Relaxed point defects in EuPtSn (Pnma)

Each is one defect in a periodic cell, named by the atoms that it adds and removes. Nearby atoms may have rearranged, and its site needn't be the most stable one. Unless it was free, the lattice is the bulk crystal's, which may come from another functional.

One interstitial H atom (Eu8HPt8Sn8, net moment 0.2 μB), relaxed in r2SCAN with the lattice free:
25
Lattice="-7.4853 -0.007 -0.0393 -0.0431 0.001 -8.0523 -0.0088 -9.3342 0.0012" pbc="T T T"
Sn -5.044 -5.813 -7.494
Sn -5.042 -1.1 -7.493
Pt -2.214 -5.797 -7.289
Pt -2.213 -1.096 -7.291
Eu -7.372 -8.124 -6.606
Eu -7.361 -3.459 -6.567
Eu -3.702 -3.452 -5.672
Eu -3.624 -8.12 -5.603
Pt -5.947 -5.795 -4.905
Pt -5.946 -1.112 -4.904
Sn -1.279 -5.808 -4.707
Sn -1.278 -1.098 -4.71
Sn -6.225 -8.123 -3.463
Sn -6.306 -3.456 -3.427
H -3.262 -3.452 -3.38
Pt -1.563 -8.122 -3.268
Pt -1.595 -3.454 -3.288
Eu -3.893 -5.74 -2.56
Eu -3.89 -1.165 -2.56
Eu -0.136 -5.787 -1.559
Eu -0.133 -1.116 -1.56
Pt -5.296 -8.127 -0.886
Pt -5.281 -3.459 -0.805
Sn -2.479 -8.117 -0.692
Sn -2.422 -3.451 -0.611
